Relaxed crystal structures

Y3Ni2 (R-3), relaxed in r2SCAN:
{"group": "R-3", "cell": {"a": 8.617, "c": 15.77}, "sites": [["Y", "3a", 0, 0, 0], ["Y", "6c", 0, 0, 0.2084], ["Y", "18f", 0.0243, 0.2581, 0.593], ["Ni", "18f", 0.023, 0.599, 0.5613]]}

Y3RhAu (R3), relaxed in r2SCAN:
{"group": "R3", "cell": {"a": 8.751, "c": 16.72}, "sites": [["Y", "3a", 0, 0, 0], ["Y", "3a", 0, 0, 0.2114], ["Y", "3a", 0, 0, 0.8072], ["Y", "9b", 0.018, 0.2562, 0.5932], ["Y", "9b", 0.9945, 0.7479, 0.4072], ["Rh", "9b", 0.0193, 0.6185, 0.5709], ["Au", "9b", 0.979, 0.3882, 0.4338]]}

Y3NiPt (R3), relaxed in r2SCAN:
{"group": "R3", "cell": {"a": 8.667, "c": 16.209}, "sites": [["Y", "3a", 0, 0, 0], ["Y", "3a", 0, 0, 0.2081], ["Y", "3a", 0, 0, 0.7982], ["Y", "9b", 0.021, 0.2569, 0.5924], ["Y", "9b", 0.9872, 0.7454, 0.4063], ["Ni", "9b", 0.0219, 0.6074, 0.5657], ["Pt", "9b", 0.9787, 0.3913, 0.4346]]}

Y3RhCu (R3), relaxed in r2SCAN:
{"group": "R3", "cell": {"a": 8.69, "c": 16.264}, "sites": [["Y", "3a", 0, 0, 0], ["Y", "3a", 0, 0, 0.2116], ["Y", "3a", 0, 0, 0.7988], ["Y", "9b", 0.0216, 0.2563, 0.5935], ["Y", "9b", 0.985, 0.7463, 0.4073], ["Rh", "9b", 0.02, 0.6081, 0.5664], ["Cu", "9b", 0.9755, 0.3959, 0.4373]]}

Y7Sc2Rh3Cu3 (R3), relaxed in r2SCAN:
{"group": "R3", "cell": {"a": 8.537, "c": 16.232}, "sites": [["Sc", "3a", 0, 0, 0], ["Y", "3a", 0, 0, 0.2082], ["Sc", "3a", 0, 0, 0.8082], ["Y", "9b", 0.0242, 0.2595, 0.5965], ["Y", "9b", 0.9873, 0.7407, 0.4089], ["Rh", "9b", 0.0332, 0.6044, 0.5694], ["Cu", "9b", 0.9835, 0.3975, 0.4367]]}

Y9Ru2Cu4 (P-1), relaxed in r2SCAN:
{"group": "P-1", "cell": {"a": 7.643, "b": 7.224, "c": 7.333, "alpha": 71.82, "beta": 71.72, "gamma": 72.54}, "sites": [["Y", "1a", 0, 0, 0], ["Y", "2i", 0.2264, 0.1921, 0.1999], ["Y", "2i", 0.6028, 0.842, 0.322], ["Y", "2i", 0.3539, 0.6085, 0.8299], ["Y", "2i", 0.8239, 0.3405, 0.6063], ["Ru", "2i", 0.6002, 0.1664, 0.9551], ["Cu", "2i", 0.9588, 0.5795, 0.1396], ["Cu", "2i", 0.1439, 0.9636, 0.5861]]}

Y5Ac4Rh3Au3 (R3), relaxed in r2SCAN:
{"group": "R3", "cell": {"a": 9.197, "c": 17.25}, "sites": [["Y", "3a", 0, 0, 0], ["Ac", "3a", 0, 0, 0.2138], ["Y", "3a", 0, 0, 0.8128], ["Y", "9b", 0.0464, 0.2706, 0.5951], ["Ac", "9b", 0.9927, 0.7407, 0.4087], ["Rh", "9b", 0.0405, 0.6069, 0.574], ["Au", "9b", 0.989, 0.3946, 0.4342]]}
